Relaxed surfaces of Dy3Rh2In3 (P-62m)

Miller indices refer to the conventional cell with roughly a = 7.6 Å, c = 3.7 Å. A slab's termination, or an adsorbate's site, needn't be the most stable one. Unless it was free, the lattice is the bulk crystal's, which may come from another functional.

A (10-10) slab (12 Dy, 12 In and 8 Rh atoms), relaxed in RPBE:
32
Lattice="3.7618 0 0 0 15.2885 0 0 0 28.5802" pbc="T T F"
In 1.881 5.974 7.666
Dy 0 3.265 7.946
In 1.881 0.841 9.147
In 1.881 8.746 9.085
Rh 1.881 3.831 9.812
Rh 1.881 11.359 10.141
Dy 0 13.573 10.352
Dy 0 6.139 10.482
Dy 0 2.125 11.516
Dy 0 9.887 11.565
Rh 1.881 15.179 11.957
Rh 1.881 7.628 12.109
In 1.881 4.705 12.698
In 1.881 12.405 12.722
In 1.881 1.956 14.29
Dy 0 7.02 14.29
In 1.881 9.648 14.29
Dy 0 14.676 14.29
In 1.881 4.705 15.882
In 1.881 12.405 15.858
Rh 1.881 7.628 16.471
Rh 1.881 15.179 16.623
Dy 0 9.887 17.015
Dy 0 2.125 17.064
Dy 0 6.139 18.098
Dy 0 13.573 18.228
Rh 1.881 11.359 18.44
Rh 1.881 3.831 18.768
In 1.881 0.841 19.433
In 1.881 8.746 19.496
Dy 0 3.265 20.634
In 1.881 5.974 20.914

A (10-10) slab with H added as an adsorbate (24 Dy, 1 H, 24 In and 16 Rh atoms), relaxed in RPBE with the first 48 atoms held:
65
Lattice="7.5236 0 0 0 15.2885 0 0 0 28.5802" pbc="T T F"
In 1.881 5.974 6.416
In 5.643 5.974 6.416
Dy 0 3.265 6.696
Dy 3.762 3.265 6.696
In 1.881 8.746 7.835
In 5.643 8.746 7.835
In 1.881 0.841 7.897
In 5.643 0.841 7.897
Rh 1.881 3.831 8.562
Rh 5.643 3.831 8.562
Rh 1.881 11.359 8.891
Rh 5.643 11.359 8.891
Dy 0 13.573 9.102
Dy 3.762 13.573 9.102
Dy 0 6.139 9.232
Dy 3.762 6.139 9.232
Dy 0 2.125 10.266
Dy 3.762 2.125 10.266
Dy 0 9.887 10.315
Dy 3.762 9.887 10.315
Rh 1.881 15.179 10.707
Rh 5.643 15.179 10.707
Rh 1.881 7.628 10.859
Rh 5.643 7.628 10.859
In 1.881 4.705 11.448
In 5.643 4.705 11.448
In 1.881 12.405 11.472
In 5.643 12.405 11.472
In 1.881 1.956 13.04
In 5.643 1.956 13.04
Dy 0 7.02 13.04
Dy 3.762 7.02 13.04
In 1.881 9.648 13.04
In 5.643 9.648 13.04
Dy 0 14.676 13.04
Dy 3.762 14.676 13.04
In 1.881 4.705 14.632
In 5.643 4.705 14.632
In 1.881 12.405 14.608
In 5.643 12.405 14.608
Rh 1.881 7.628 15.221
Rh 5.643 7.628 15.221
Rh 1.881 15.179 15.373
Rh 5.643 15.179 15.373
Dy 0 2.125 15.814
Dy 3.762 2.125 15.814
Dy 0 9.887 15.765
Dy 3.762 9.887 15.765
Dy 3.769 6.102 16.834
Dy 7.515 6.102 16.853
Dy 3.77 13.567 16.966
Dy 7.516 13.571 16.963
Rh 5.642 11.348 17.201
Rh 1.88 11.362 17.194
Rh 1.888 3.83 17.471
Rh 5.633 3.814 17.542
In 1.878 0.815 18.131
In 5.645 0.894 18.172
In 5.644 8.735 18.254
In 1.883 8.778 18.252
Dy 0.128 3.249 19.479
Dy 3.63 3.23 19.491
In 5.612 5.921 19.607
In 1.915 6.049 19.627
H 1.872 2.916 20.765

A (10-10) slab with H added as an adsorbate (24 Dy, 1 H, 24 In and 16 Rh atoms), relaxed in RPBE with the first 48 atoms held:
65
Lattice="7.5236 0 0 0 15.2885 0 0 0 28.5802" pbc="T T F"
In 1.881 5.974 6.416
In 5.643 5.974 6.416
Dy 0 3.265 6.696
Dy 3.762 3.265 6.696
In 1.881 8.746 7.835
In 5.643 8.746 7.835
In 1.881 0.841 7.897
In 5.643 0.841 7.897
Rh 1.881 3.831 8.562
Rh 5.643 3.831 8.562
Rh 1.881 11.359 8.891
Rh 5.643 11.359 8.891
Dy 0 13.573 9.102
Dy 3.762 13.573 9.102
Dy 0 6.139 9.232
Dy 3.762 6.139 9.232
Dy 0 2.125 10.266
Dy 3.762 2.125 10.266
Dy 0 9.887 10.315
Dy 3.762 9.887 10.315
Rh 1.881 15.179 10.707
Rh 5.643 15.179 10.707
Rh 1.881 7.628 10.859
Rh 5.643 7.628 10.859
In 1.881 4.705 11.448
In 5.643 4.705 11.448
In 1.881 12.405 11.472
In 5.643 12.405 11.472
In 1.881 1.956 13.04
In 5.643 1.956 13.04
Dy 0 7.02 13.04
Dy 3.762 7.02 13.04
In 1.881 9.648 13.04
In 5.643 9.648 13.04
Dy 0 14.676 13.04
Dy 3.762 14.676 13.04
In 1.881 4.705 14.632
In 5.643 4.705 14.632
In 1.881 12.405 14.608
In 5.643 12.405 14.608
Rh 1.881 7.628 15.221
Rh 5.643 7.628 15.221
Rh 1.881 15.179 15.373
Rh 5.643 15.179 15.373
Dy 0 2.125 15.814
Dy 3.762 2.125 15.814
Dy 0 9.887 15.765
Dy 3.762 9.887 15.765
Dy 3.769 6.118 16.832
Dy 7.518 6.109 16.844
Dy 0.019 13.577 16.991
Dy 3.743 13.578 16.989
Rh 5.643 11.345 17.191
Rh 1.881 11.298 17.375
Rh 1.887 3.837 17.527
Rh 5.635 3.817 17.519
H 1.883 12.866 18.143
In 5.645 0.84 18.169
In 1.879 0.856 18.181
In 1.874 8.687 18.186
In 5.655 8.724 18.233
Dy 3.767 3.266 19.396
Dy 7.517 3.272 19.386
In 1.901 5.985 19.659
In 5.624 5.968 19.685

A (10-10) slab with H added as an adsorbate (24 Dy, 1 H, 24 In and 16 Rh atoms), relaxed in RPBE with the first 48 atoms held:
65
Lattice="7.5236 0 0 0 15.2885 0 0 0 28.5802" pbc="T T F"
In 1.881 5.974 6.416
In 5.643 5.974 6.416
Dy 0 3.265 6.696
Dy 3.762 3.265 6.696
In 1.881 8.746 7.835
In 5.643 8.746 7.835
In 1.881 0.841 7.897
In 5.643 0.841 7.897
Rh 1.881 3.831 8.562
Rh 5.643 3.831 8.562
Rh 1.881 11.359 8.891
Rh 5.643 11.359 8.891
Dy 0 13.573 9.102
Dy 3.762 13.573 9.102
Dy 0 6.139 9.232
Dy 3.762 6.139 9.232
Dy 0 2.125 10.266
Dy 3.762 2.125 10.266
Dy 0 9.887 10.315
Dy 3.762 9.887 10.315
Rh 1.881 15.179 10.707
Rh 5.643 15.179 10.707
Rh 1.881 7.628 10.859
Rh 5.643 7.628 10.859
In 1.881 4.705 11.448
In 5.643 4.705 11.448
In 1.881 12.405 11.472
In 5.643 12.405 11.472
In 1.881 1.956 13.04
In 5.643 1.956 13.04
Dy 0 7.02 13.04
Dy 3.762 7.02 13.04
In 1.881 9.648 13.04
In 5.643 9.648 13.04
Dy 0 14.676 13.04
Dy 3.762 14.676 13.04
In 1.881 4.705 14.632
In 5.643 4.705 14.632
In 1.881 12.405 14.608
In 5.643 12.405 14.608
Rh 1.881 7.628 15.221
Rh 5.643 7.628 15.221
Rh 1.881 15.179 15.373
Rh 5.643 15.179 15.373
Dy 0 2.125 15.814
Dy 3.762 2.125 15.814
Dy 0 9.887 15.765
Dy 3.762 9.887 15.765
Dy 3.762 6.129 16.818
Dy 0 6.149 16.863
Dy 0 13.636 16.934
Dy 3.762 13.612 16.961
Rh 1.887 11.36 17.3
Rh 5.636 11.36 17.3
Rh 1.878 3.829 17.518
Rh 5.646 3.829 17.518
H 0 11.373 17.526
In 1.869 0.859 18.19
In 5.655 0.859 18.19
In 1.955 8.696 18.23
In 5.569 8.696 18.23
Dy 0 3.293 19.393
Dy 3.762 3.259 19.386
In 1.937 5.966 19.693
In 5.587 5.966 19.693

A (10-10) slab with H added as an adsorbate (24 Dy, 1 H, 24 In and 16 Rh atoms), relaxed in RPBE with the first 48 atoms held:
65
Lattice="7.5236 0 0 0 15.2885 0 0 0 28.5802" pbc="T T F"
In 1.881 5.974 6.416
In 5.643 5.974 6.416
Dy 0 3.265 6.696
Dy 3.762 3.265 6.696
In 1.881 8.746 7.835
In 5.643 8.746 7.835
In 1.881 0.841 7.897
In 5.643 0.841 7.897
Rh 1.881 3.831 8.562
Rh 5.643 3.831 8.562
Rh 1.881 11.359 8.891
Rh 5.643 11.359 8.891
Dy 0 13.573 9.102
Dy 3.762 13.573 9.102
Dy 0 6.139 9.232
Dy 3.762 6.139 9.232
Dy 0 2.125 10.266
Dy 3.762 2.125 10.266
Dy 0 9.887 10.315
Dy 3.762 9.887 10.315
Rh 1.881 15.179 10.707
Rh 5.643 15.179 10.707
Rh 1.881 7.628 10.859
Rh 5.643 7.628 10.859
In 1.881 4.705 11.448
In 5.643 4.705 11.448
In 1.881 12.405 11.472
In 5.643 12.405 11.472
In 1.881 1.956 13.04
In 5.643 1.956 13.04
Dy 0 7.02 13.04
Dy 3.762 7.02 13.04
In 1.881 9.648 13.04
In 5.643 9.648 13.04
Dy 0 14.676 13.04
Dy 3.762 14.676 13.04
In 1.881 4.705 14.632
In 5.643 4.705 14.632
In 1.881 12.405 14.608
In 5.643 12.405 14.608
Rh 1.881 7.628 15.221
Rh 5.643 7.628 15.221
Rh 1.881 15.179 15.373
Rh 5.643 15.179 15.373
Dy 0 2.125 15.814
Dy 3.762 2.125 15.814
Dy 0 9.887 15.765
Dy 3.762 9.887 15.765
Dy 3.771 6.136 16.846
Dy 7.515 6.132 16.849
Dy 0.006 13.562 16.967
Dy 3.756 13.561 16.966
Rh 5.642 11.346 17.196
Rh 1.877 11.299 17.267
Rh 1.889 3.842 17.538
Rh 5.635 3.817 17.518
In 1.879 0.84 18.176
In 5.645 0.832 18.178
In 1.873 8.617 18.175
In 5.651 8.711 18.225
H 1.871 10.782 18.834
Dy 3.766 3.258 19.4
Dy 7.52 3.266 19.387
In 1.895 5.948 19.727
In 5.629 5.963 19.686

A (10-10) slab with CH3 added as an adsorbate (1 C, 24 Dy, 3 H, 24 In and 16 Rh atoms), relaxed in RPBE with the first 48 atoms held:
68
Lattice="7.5236 0 0 0 15.2885 0 0 0 28.5802" pbc="T T F"
In 1.881 5.974 6.416
In 5.643 5.974 6.416
Dy 0 3.265 6.696
Dy 3.762 3.265 6.696
In 1.881 8.746 7.835
In 5.643 8.746 7.835
In 1.881 0.841 7.897
In 5.643 0.841 7.897
Rh 1.881 3.831 8.562
Rh 5.643 3.831 8.562
Rh 1.881 11.359 8.891
Rh 5.643 11.359 8.891
Dy 0 13.573 9.102
Dy 3.762 13.573 9.102
Dy 0 6.139 9.232
Dy 3.762 6.139 9.232
Dy 0 2.125 10.266
Dy 3.762 2.125 10.266
Dy 0 9.887 10.315
Dy 3.762 9.887 10.315
Rh 1.881 15.179 10.707
Rh 5.643 15.179 10.707
Rh 1.881 7.628 10.859
Rh 5.643 7.628 10.859
In 1.881 4.705 11.448
In 5.643 4.705 11.448
In 1.881 12.405 11.472
In 5.643 12.405 11.472
In 1.881 1.956 13.04
In 5.643 1.956 13.04
Dy 0 7.02 13.04
Dy 3.762 7.02 13.04
In 1.881 9.648 13.04
In 5.643 9.648 13.04
Dy 0 14.676 13.04
Dy 3.762 14.676 13.04
In 1.881 4.705 14.632
In 5.643 4.705 14.632
In 1.881 12.405 14.608
In 5.643 12.405 14.608
Rh 1.881 7.628 15.221
Rh 5.643 7.628 15.221
Rh 1.881 15.179 15.373
Rh 5.643 15.179 15.373
Dy 0 2.125 15.814
Dy 3.762 2.125 15.814
Dy 0 9.887 15.765
Dy 3.762 9.887 15.765
Dy 3.775 6.101 16.845
Dy 7.511 6.098 16.842
Dy 3.772 13.568 16.963
Dy 7.513 13.568 16.963
Rh 5.643 11.345 17.202
Rh 1.88 11.366 17.192
Rh 1.886 3.819 17.505
Rh 5.641 3.803 17.558
In 1.877 0.808 18.1
In 5.643 0.898 18.181
In 5.646 8.72 18.247
In 1.878 8.795 18.251
Dy 0.153 3.229 19.51
Dy 3.609 3.227 19.527
In 5.646 5.901 19.605
In 1.873 6.084 19.596
C 1.937 2.656 21.38
H 2.556 1.74 21.503
H 0.993 2.371 21.892
H 2.37 3.43 22.045

A (10-10) slab with S added as an adsorbate (24 Dy, 24 In, 16 Rh and 1 S atoms), relaxed in RPBE with the first 48 atoms held:
65
Lattice="7.5236 0 0 0 15.2885 0 0 0 28.5802" pbc="T T F"
In 1.881 5.974 6.416
In 5.643 5.974 6.416
Dy 0 3.265 6.696
Dy 3.762 3.265 6.696
In 1.881 8.746 7.835
In 5.643 8.746 7.835
In 1.881 0.841 7.897
In 5.643 0.841 7.897
Rh 1.881 3.831 8.562
Rh 5.643 3.831 8.562
Rh 1.881 11.359 8.891
Rh 5.643 11.359 8.891
Dy 0 13.573 9.102
Dy 3.762 13.573 9.102
Dy 0 6.139 9.232
Dy 3.762 6.139 9.232
Dy 0 2.125 10.266
Dy 3.762 2.125 10.266
Dy 0 9.887 10.315
Dy 3.762 9.887 10.315
Rh 1.881 15.179 10.707
Rh 5.643 15.179 10.707
Rh 1.881 7.628 10.859
Rh 5.643 7.628 10.859
In 1.881 4.705 11.448
In 5.643 4.705 11.448
In 1.881 12.405 11.472
In 5.643 12.405 11.472
In 1.881 1.956 13.04
In 5.643 1.956 13.04
Dy 0 7.02 13.04
Dy 3.762 7.02 13.04
In 1.881 9.648 13.04
In 5.643 9.648 13.04
Dy 0 14.676 13.04
Dy 3.762 14.676 13.04
In 1.881 4.705 14.632
In 5.643 4.705 14.632
In 1.881 12.405 14.608
In 5.643 12.405 14.608
Rh 1.881 7.628 15.221
Rh 5.643 7.628 15.221
Rh 1.881 15.179 15.373
Rh 5.643 15.179 15.373
Dy 0 2.125 15.814
Dy 3.762 2.125 15.814
Dy 0 9.887 15.765
Dy 3.762 9.887 15.765
Dy 3.764 6.099 16.843
Dy 7.522 6.099 16.846
Dy 3.772 13.586 16.96
Dy 7.512 13.586 16.96
Rh 1.881 11.403 17.206
Rh 5.643 11.357 17.194
Rh 1.882 3.824 17.486
Rh 5.642 3.8 17.491
In 1.88 0.851 18.134
In 5.644 0.893 18.179
In 5.643 8.745 18.226
In 1.882 8.843 18.281
Dy 0.093 3.264 19.511
Dy 3.669 3.261 19.512
In 5.638 5.965 19.526
In 1.887 5.993 19.594
S 1.88 3.938 21.385

A (10-10) slab with S added as an adsorbate (24 Dy, 24 In, 16 Rh and 1 S atoms), relaxed in RPBE with the first 48 atoms held:
65
Lattice="7.5236 0 0 0 15.2885 0 0 0 28.5802" pbc="T T F"
In 1.881 5.974 6.416
In 5.643 5.974 6.416
Dy 0 3.265 6.696
Dy 3.762 3.265 6.696
In 1.881 8.746 7.835
In 5.643 8.746 7.835
In 1.881 0.841 7.897
In 5.643 0.841 7.897
Rh 1.881 3.831 8.562
Rh 5.643 3.831 8.562
Rh 1.881 11.359 8.891
Rh 5.643 11.359 8.891
Dy 0 13.573 9.102
Dy 3.762 13.573 9.102
Dy 0 6.139 9.232
Dy 3.762 6.139 9.232
Dy 0 2.125 10.266
Dy 3.762 2.125 10.266
Dy 0 9.887 10.315
Dy 3.762 9.887 10.315
Rh 1.881 15.179 10.707
Rh 5.643 15.179 10.707
Rh 1.881 7.628 10.859
Rh 5.643 7.628 10.859
In 1.881 4.705 11.448
In 5.643 4.705 11.448
In 1.881 12.405 11.472
In 5.643 12.405 11.472
In 1.881 1.956 13.04
In 5.643 1.956 13.04
Dy 0 7.02 13.04
Dy 3.762 7.02 13.04
In 1.881 9.648 13.04
In 5.643 9.648 13.04
Dy 0 14.676 13.04
Dy 3.762 14.676 13.04
In 1.881 4.705 14.632
In 5.643 4.705 14.632
In 1.881 12.405 14.608
In 5.643 12.405 14.608
Rh 1.881 7.628 15.221
Rh 5.643 7.628 15.221
Rh 1.881 15.179 15.373
Rh 5.643 15.179 15.373
Dy 0 2.125 15.814
Dy 3.762 2.125 15.814
Dy 0 9.887 15.765
Dy 3.762 9.887 15.765
Dy 3.774 6.115 16.828
Dy 7.51 6.107 16.853
Dy 3.78 13.552 16.957
Dy 7.504 13.551 16.955
Rh 5.642 11.341 17.207
Rh 1.881 11.351 17.199
Rh 1.895 3.825 17.492
Rh 5.628 3.853 17.495
In 5.649 0.874 18.112
In 1.866 0.816 18.176
In 5.642 8.735 18.274
In 1.881 8.763 18.253
Dy 0.089 3.207 19.479
Dy 3.669 3.177 19.496
In 5.599 5.916 19.603
In 1.927 6.002 19.603
S 1.862 1.707 20.779
